Relaxed surfaces of ZnTiO15Ga4Sc3In (C2)

Miller indices refer to the conventional cell with roughly a = 64.0 Å, b = 3.2 Å, c = 6.0 Å, beta = 102.7°. A slab's termination, or an adsorbate's site, needn't be the most stable one. Unless it was free, the lattice is the bulk crystal's, which may come from another functional.

A (100) slab (16 Ga, 4 In, 60 O, 12 Sc, 4 Ti and 4 Zn atoms), relaxed in r2SCAN with the first 32 atoms held:
100
Lattice="-6.3034 0 0 -3.1517 -5.9717 0 0 0 44.151" pbc="T T F"
O -6.304 -5.72 6.251
O -3.152 -5.718 6.252
O -6.304 -2.448 6.284
O -3.153 -2.445 6.287
Sc -4.727 -1.093 6.484
Sc -1.573 -1.093 6.487
Ga -6.303 -4.092 7.132
Ga -3.151 -4.091 7.133
O -7.879 -4.108 8.16
O -4.728 -4.109 8.16
O -4.729 -1.052 8.505
O -1.577 -1.052 8.504
Ga -6.305 -1.1 9.474
Ga -3.153 -1.1 9.474
Sc -7.877 -4.027 10.273
Sc -4.725 -4.027 10.273
O -6.302 -2.723 10.322
O -3.151 -2.723 10.322
O -6.3 -5.516 10.492
O -3.148 -5.516 10.492
O -7.904 -4.335 12.374
O -4.752 -4.335 12.374
O -4.7 -0.909 12.503
O -1.548 -0.909 12.503
Ti -6.204 -5.73 12.614
Ti -3.052 -5.73 12.614
Zn -4.71 -2.674 13.379
Zn -1.558 -2.674 13.379
O -6.289 -5.548 14.405
O -3.137 -5.548 14.405
O -6.289 -2.619 14.521
O -3.137 -2.619 14.521
Zn -7.861 -5.496 15.548
Zn -4.71 -5.496 15.548
Ti -6.198 -2.44 16.312
Ti -3.047 -2.44 16.312
O -4.7 -1.288 16.425
O -1.548 -1.288 16.425
O -7.907 -3.834 16.553
O -4.755 -3.834 16.553
O -6.301 -2.654 18.435
O -3.149 -2.654 18.435
O -6.303 -5.446 18.606
O -3.152 -5.446 18.606
Sc -7.877 -4.142 18.656
Sc -4.726 -4.142 18.656
Ga -6.306 -1.097 19.453
Ga -3.154 -1.097 19.453
O -4.73 -1.149 20.443
O -1.578 -1.149 20.443
O -7.879 -4.018 20.744
O -4.728 -4.018 20.744
Ga -6.303 -4.062 21.733
Ga -3.152 -4.062 21.733
Sc -4.728 -1.014 22.526
Sc -1.577 -1.014 22.526
O -6.304 -5.7 22.557
O -3.152 -5.7 22.557
O -6.304 -2.504 22.739
O -3.153 -2.504 22.739
O -4.728 -1.253 24.729
O -1.577 -1.253 24.729
O -7.88 -4.14 24.889
O -4.728 -4.14 24.889
In -6.304 -2.763 24.969
In -3.152 -2.763 24.969
Ga -7.88 -5.711 25.808
Ga -4.728 -5.711 25.808
O -6.304 -5.777 26.794
O -3.152 -5.777 26.794
O -6.304 -2.673 27.127
O -3.152 -2.673 27.127
Ga -4.728 -2.734 28.11
Ga -1.576 -2.734 28.11
Sc -6.304 -5.676 28.884
Sc -3.152 -5.676 28.884
O -7.88 -4.372 28.933
O -4.728 -4.372 28.933
O -4.728 -1.176 29.124
O -1.576 -1.176 29.124
O -6.304 -5.898 31.046
O -3.152 -5.898 31.046
O -6.304 -2.681 31.206
O -3.152 -2.682 31.207
Sc -4.728 -1.392 31.304
Sc -1.576 -1.392 31.304
Ga -6.304 -4.32 32.01
Ga -3.152 -4.32 32.01
O -7.879 -4.376 32.978
O -4.728 -4.376 32.978
O -4.728 -1.332 33.423
O -1.576 -1.332 33.423
Ga -6.304 -1.345 34.437
Ga -3.152 -1.345 34.437
In -7.879 -4.342 35.101
In -4.728 -4.342 35.101
O -6.304 -5.73 35.383
O -3.152 -5.73 35.383
O -6.304 -2.947 35.355
O -3.152 -2.947 35.355

A (100) slab with H2O added as an adsorbate (16 Ga, 2 H, 4 In, 61 O, 12 Sc, 4 Ti and 4 Zn atoms), relaxed in r2SCAN with the first 32 atoms held:
103
Lattice="-6.3034 0 0 -3.1517 -5.9717 0 0 0 44.151" pbc="T T F"
O -6.304 -5.751 6.251
O -3.153 -5.752 6.251
O -6.304 -2.957 6.284
O -3.153 -2.956 6.283
In -7.881 -4.358 6.509
In -4.728 -4.357 6.509
Ga -6.303 -1.359 7.221
Ga -3.152 -1.359 7.221
O -4.728 -1.346 8.236
O -1.576 -1.346 8.236
O -7.88 -4.4 8.627
O -4.728 -4.4 8.627
Ga -6.304 -4.341 9.579
Ga -3.152 -4.341 9.579
O -6.304 -2.708 10.414
O -3.152 -2.708 10.414
Sc -4.728 -1.41 10.376
Sc -1.576 -1.41 10.376
O -6.304 -5.897 10.598
O -3.152 -5.897 10.598
O -4.728 -1.172 12.535
O -1.576 -1.172 12.535
O -7.879 -4.361 12.719
O -4.728 -4.361 12.719
Sc -6.304 -5.659 12.757
Sc -3.152 -5.659 12.757
Ga -4.728 -2.728 13.554
Ga -1.576 -2.728 13.554
O -6.304 -2.667 14.533
O -3.152 -2.667 14.533
O -6.304 -5.772 14.852
O -3.152 -5.772 14.852
Ga -7.879 -5.707 15.837
Ga -4.728 -5.707 15.837
In -6.303 -2.759 16.689
In -3.152 -2.759 16.689
O -7.879 -4.137 16.76
O -4.728 -4.137 16.76
O -4.728 -1.246 16.924
O -1.576 -1.246 16.924
O -6.303 -2.496 18.913
O -3.152 -2.496 18.913
O -6.303 -5.691 19.096
O -3.152 -5.691 19.096
Sc -4.728 -1.004 19.122
Sc -1.576 -1.004 19.122
Ga -6.303 -4.053 19.921
Ga -3.151 -4.054 19.921
O -7.879 -4.009 20.909
O -4.727 -4.01 20.909
O -4.728 -1.14 21.208
O -1.576 -1.14 21.208
Ga -6.304 -1.087 22.196
Ga -3.153 -1.087 22.197
O -6.302 -5.435 23.044
O -3.15 -5.435 23.044
Sc -7.876 -4.131 22.995
Sc -4.724 -4.131 22.995
O -6.299 -2.642 23.217
O -3.147 -2.642 23.217
O -7.905 -3.824 25.097
O -4.754 -3.825 25.097
O -4.694 -1.28 25.227
O -1.543 -1.279 25.228
Ti -6.194 -2.43 25.339
Ti -3.042 -2.43 25.338
Zn -7.858 -5.485 26.104
Zn -4.706 -5.485 26.107
O -6.286 -2.613 27.132
O -3.134 -2.615 27.131
O -6.287 -5.541 27.244
O -3.134 -5.539 27.246
Zn -4.706 -2.665 28.274
Zn -1.555 -2.669 28.276
Ti -6.187 -5.714 29.034
Ti -3.034 -5.716 29.036
O -4.694 -0.901 29.155
O -1.544 -0.902 29.153
O -7.906 -4.332 29.286
O -4.757 -4.328 29.283
O -6.294 -5.516 31.162
O -3.156 -5.514 31.16
O -6.311 -2.74 31.304
O -3.146 -2.741 31.302
Sc -7.878 -4.046 31.409
Sc -4.727 -4.03 31.403
Ga -6.329 -1.116 32.131
Ga -3.135 -1.119 32.132
O -4.732 -1.071 33.09
O -1.579 -1.075 33.148
O -7.881 -4.108 33.501
O -4.729 -4.11 33.494
Ga -6.303 -4.092 34.512
Ga -3.155 -4.085 34.517
Sc -4.73 -1.089 35.094
Sc -1.58 -1.058 35.23
O -6.321 -5.717 35.389
O -3.138 -5.714 35.387
O -6.275 -2.466 35.382
O -3.178 -2.458 35.38
H -7.107 -2.289 37.281
H -2.316 -2.2 37.453
O -1.516 -1.656 37.476

A (100) slab with H2O added as an adsorbate (16 Ga, 2 H, 4 In, 61 O, 12 Sc, 4 Ti and 4 Zn atoms), relaxed in r2SCAN with the first 32 atoms held:
103
Lattice="-6.3034 0 0 -3.1517 -5.9717 0 0 0 44.151" pbc="T T F"
O -6.304 -5.72 6.251
O -3.152 -5.718 6.252
O -6.304 -2.448 6.284
O -3.153 -2.445 6.287
Sc -4.727 -1.093 6.484
Sc -1.573 -1.093 6.487
Ga -6.303 -4.092 7.132
Ga -3.151 -4.091 7.133
O -7.879 -4.108 8.16
O -4.728 -4.109 8.16
O -4.729 -1.052 8.505
O -1.577 -1.052 8.504
Ga -6.305 -1.1 9.474
Ga -3.153 -1.1 9.474
Sc -7.877 -4.027 10.273
Sc -4.725 -4.027 10.273
O -6.302 -2.723 10.322
O -3.151 -2.723 10.322
O -6.3 -5.516 10.492
O -3.148 -5.516 10.492
O -7.904 -4.335 12.374
O -4.752 -4.335 12.374
O -4.7 -0.909 12.503
O -1.548 -0.909 12.503
Ti -6.204 -5.73 12.614
Ti -3.052 -5.73 12.614
Zn -4.71 -2.674 13.379
Zn -1.558 -2.674 13.379
O -6.289 -5.548 14.405
O -3.137 -5.548 14.405
O -6.289 -2.619 14.521
O -3.137 -2.619 14.521
Zn -7.861 -5.491 15.548
Zn -4.71 -5.492 15.548
Ti -6.197 -2.436 16.312
Ti -3.044 -2.438 16.313
O -4.697 -1.284 16.425
O -1.544 -1.285 16.424
O -7.915 -3.829 16.554
O -4.762 -3.83 16.554
O -6.306 -2.648 18.436
O -3.154 -2.648 18.436
O -6.309 -5.439 18.608
O -3.157 -5.439 18.608
Sc -7.883 -4.136 18.658
Sc -4.731 -4.136 18.658
Ga -6.314 -1.091 19.455
Ga -3.162 -1.091 19.455
O -4.737 -1.143 20.445
O -1.585 -1.143 20.445
O -7.885 -4.012 20.746
O -4.733 -4.012 20.746
Ga -6.309 -4.056 21.735
Ga -3.157 -4.056 21.735
Sc -4.735 -1.007 22.529
Sc -1.583 -1.007 22.529
O -6.31 -5.694 22.559
O -3.159 -5.694 22.559
O -6.311 -2.498 22.741
O -3.159 -2.498 22.741
O -4.734 -1.246 24.731
O -1.582 -1.247 24.731
O -7.885 -4.134 24.891
O -4.734 -4.135 24.889
In -6.309 -2.757 24.97
In -3.158 -2.757 24.97
Ga -7.886 -5.705 25.812
Ga -4.734 -5.704 25.811
O -6.31 -5.768 26.796
O -3.159 -5.768 26.796
O -6.308 -2.664 27.128
O -3.159 -2.664 27.128
Ga -4.734 -2.723 28.112
Ga -1.582 -2.726 28.108
Sc -6.309 -5.662 28.887
Sc -3.159 -5.662 28.887
O -7.885 -4.36 28.939
O -4.733 -4.359 28.938
O -4.734 -1.161 29.121
O -1.582 -1.167 29.119
O -6.299 -5.886 31.049
O -3.168 -5.886 31.049
O -6.3 -2.677 31.208
O -3.168 -2.677 31.207
Sc -4.733 -1.374 31.297
Sc -1.582 -1.395 31.292
Ga -6.289 -4.311 32.024
Ga -3.178 -4.311 32.023
O -7.885 -4.367 32.96
O -4.733 -4.364 33.029
O -4.733 -1.316 33.406
O -1.582 -1.317 33.406
Ga -6.309 -1.331 34.412
Ga -3.158 -1.33 34.413
In -7.886 -4.322 35.063
In -4.734 -4.298 35.2
O -6.331 -5.733 35.391
O -3.135 -5.735 35.392
O -6.331 -2.916 35.354
O -3.137 -2.916 35.354
H -3.964 -5.518 37.341
H -5.484 -5.506 37.384
O -4.716 -4.928 37.512

A (100) slab with H2O added as an adsorbate (16 Ga, 2 H, 4 In, 61 O, 12 Sc, 4 Ti and 4 Zn atoms), relaxed in r2SCAN with the first 32 atoms held:
103
Lattice="-6.3034 0 0 -3.1517 -5.9717 0 0 0 44.151" pbc="T T F"
O -6.304 -5.751 6.251
O -3.153 -5.752 6.251
O -6.304 -2.957 6.284
O -3.153 -2.956 6.283
In -7.881 -4.358 6.509
In -4.728 -4.357 6.509
Ga -6.303 -1.359 7.221
Ga -3.152 -1.359 7.221
O -4.728 -1.346 8.236
O -1.576 -1.346 8.236
O -7.88 -4.4 8.627
O -4.728 -4.4 8.627
Ga -6.304 -4.341 9.579
Ga -3.152 -4.341 9.579
O -6.304 -2.708 10.414
O -3.152 -2.708 10.414
Sc -4.728 -1.41 10.376
Sc -1.576 -1.41 10.376
O -6.304 -5.897 10.598
O -3.152 -5.897 10.598
O -4.728 -1.172 12.535
O -1.576 -1.172 12.535
O -7.879 -4.361 12.719
O -4.728 -4.361 12.719
Sc -6.304 -5.659 12.757
Sc -3.152 -5.659 12.757
Ga -4.728 -2.728 13.554
Ga -1.576 -2.728 13.554
O -6.304 -2.667 14.533
O -3.152 -2.667 14.533
O -6.304 -5.772 14.852
O -3.152 -5.772 14.852
Ga -7.879 -5.709 15.838
Ga -4.728 -5.709 15.838
In -6.304 -2.761 16.688
In -3.152 -2.761 16.688
O -7.879 -4.139 16.762
O -4.728 -4.139 16.762
O -4.728 -1.249 16.923
O -1.576 -1.249 16.923
O -6.304 -2.499 18.914
O -3.152 -2.499 18.914
O -6.304 -5.694 19.094
O -3.152 -5.694 19.094
Sc -4.728 -1.007 19.124
Sc -1.576 -1.008 19.124
Ga -6.303 -4.057 19.919
Ga -3.152 -4.057 19.919
O -7.879 -4.014 20.907
O -4.728 -4.014 20.907
O -4.728 -1.144 21.208
O -1.577 -1.144 21.208
Ga -6.305 -1.094 22.198
Ga -3.153 -1.094 22.198
O -6.303 -5.443 23.046
O -3.151 -5.443 23.046
Sc -7.877 -4.138 22.994
Sc -4.725 -4.138 22.994
O -6.3 -2.651 23.214
O -3.148 -2.651 23.215
O -7.904 -3.832 25.096
O -4.752 -3.832 25.097
O -4.699 -1.29 25.227
O -1.548 -1.29 25.226
Ti -6.203 -2.44 25.342
Ti -3.051 -2.44 25.342
Zn -7.861 -5.495 26.093
Zn -4.709 -5.496 26.094
O -6.29 -2.624 27.132
O -3.135 -2.624 27.132
O -6.288 -5.552 27.236
O -3.136 -5.552 27.236
Zn -4.709 -2.672 28.276
Zn -1.557 -2.675 28.282
Ti -6.199 -5.721 29.025
Ti -3.047 -5.724 29.025
O -4.7 -0.909 29.148
O -1.548 -0.908 29.148
O -7.903 -4.343 29.277
O -4.754 -4.338 29.273
O -6.293 -5.522 31.155
O -3.157 -5.52 31.153
O -6.312 -2.744 31.29
O -3.144 -2.745 31.291
Sc -7.877 -4.053 31.399
Sc -4.726 -4.035 31.391
Ga -6.329 -1.123 32.122
Ga -3.133 -1.125 32.124
O -4.731 -1.08 33.08
O -1.578 -1.086 33.143
O -7.878 -4.119 33.489
O -4.729 -4.122 33.48
Ga -6.301 -4.101 34.499
Ga -3.155 -4.098 34.5
Sc -4.73 -1.099 35.083
Sc -1.587 -1.068 35.227
O -6.321 -5.724 35.382
O -3.14 -5.727 35.371
O -6.274 -2.479 35.378
O -3.178 -2.467 35.357
H -7.056 -2.301 37.201
H -2.248 -2.248 37.516
O -1.461 -1.689 37.473

A (100) slab with H2O added as an adsorbate (16 Ga, 2 H, 4 In, 61 O, 12 Sc, 4 Ti and 4 Zn atoms), relaxed in r2SCAN with the first 32 atoms held:
103
Lattice="-6.3034 0 0 -3.1517 -5.9717 0 0 0 44.151" pbc="T T F"
O -6.304 -5.72 6.251
O -3.152 -5.718 6.252
O -6.304 -2.448 6.284
O -3.153 -2.445 6.287
Sc -4.727 -1.093 6.484
Sc -1.573 -1.093 6.487
Ga -6.303 -4.092 7.132
Ga -3.151 -4.091 7.133
O -7.879 -4.108 8.16
O -4.728 -4.109 8.16
O -4.729 -1.052 8.505
O -1.577 -1.052 8.504
Ga -6.305 -1.1 9.474
Ga -3.153 -1.1 9.474
Sc -7.877 -4.027 10.273
Sc -4.725 -4.027 10.273
O -6.302 -2.723 10.322
O -3.151 -2.723 10.322
O -6.3 -5.516 10.492
O -3.148 -5.516 10.492
O -7.904 -4.335 12.374
O -4.752 -4.335 12.374
O -4.7 -0.909 12.503
O -1.548 -0.909 12.503
Ti -6.204 -5.73 12.614
Ti -3.052 -5.73 12.614
Zn -4.71 -2.674 13.379
Zn -1.558 -2.674 13.379
O -6.289 -5.548 14.405
O -3.137 -5.548 14.405
O -6.289 -2.619 14.521
O -3.137 -2.619 14.521
Zn -7.861 -5.496 15.548
Zn -4.709 -5.497 15.547
Ti -6.201 -2.442 16.312
Ti -3.049 -2.44 16.312
O -4.699 -1.288 16.425
O -1.547 -1.288 16.425
O -7.903 -3.834 16.552
O -4.752 -3.834 16.552
O -6.299 -2.653 18.434
O -3.147 -2.654 18.433
O -6.301 -5.445 18.603
O -3.149 -5.445 18.603
Sc -7.875 -4.142 18.654
Sc -4.724 -4.142 18.654
Ga -6.303 -1.097 19.45
Ga -3.152 -1.097 19.45
O -4.727 -1.147 20.44
O -1.575 -1.147 20.44
O -7.878 -4.016 20.742
O -4.726 -4.016 20.742
Ga -6.302 -4.059 21.73
Ga -3.151 -4.059 21.73
Sc -4.727 -1.011 22.523
Sc -1.575 -1.011 22.523
O -6.303 -5.697 22.555
O -3.151 -5.697 22.555
O -6.302 -2.501 22.735
O -3.151 -2.501 22.735
O -4.727 -1.25 24.725
O -1.575 -1.249 24.725
O -7.878 -4.137 24.883
O -4.727 -4.136 24.885
In -6.303 -2.76 24.964
In -3.151 -2.76 24.964
Ga -7.878 -5.707 25.804
Ga -4.727 -5.708 25.804
O -6.303 -5.771 26.789
O -3.151 -5.771 26.789
O -6.304 -2.669 27.121
O -3.15 -2.669 27.121
Ga -4.727 -2.73 28.102
Ga -1.575 -2.727 28.106
Sc -6.304 -5.666 28.88
Sc -3.15 -5.666 28.88
O -7.879 -4.363 28.932
O -4.727 -4.364 28.933
O -4.727 -1.17 29.112
O -1.575 -1.165 29.114
O -6.313 -5.89 31.042
O -3.141 -5.89 31.042
O -6.312 -2.68 31.201
O -3.141 -2.68 31.201
Sc -4.727 -1.399 31.286
Sc -1.575 -1.378 31.29
Ga -6.323 -4.315 32.015
Ga -3.13 -4.315 32.015
O -7.879 -4.366 33.023
O -4.727 -4.37 32.951
O -4.727 -1.319 33.398
O -1.575 -1.319 33.397
Ga -6.304 -1.332 34.405
Ga -3.15 -1.332 34.404
In -4.727 -4.324 35.053
In -7.879 -4.303 35.193
O -6.283 -2.92 35.342
O -3.171 -2.92 35.342
O -6.28 -5.737 35.385
O -3.174 -5.737 35.384
H -8.636 -5.507 37.366
H -7.115 -5.506 37.362
O -7.875 -4.922 37.511
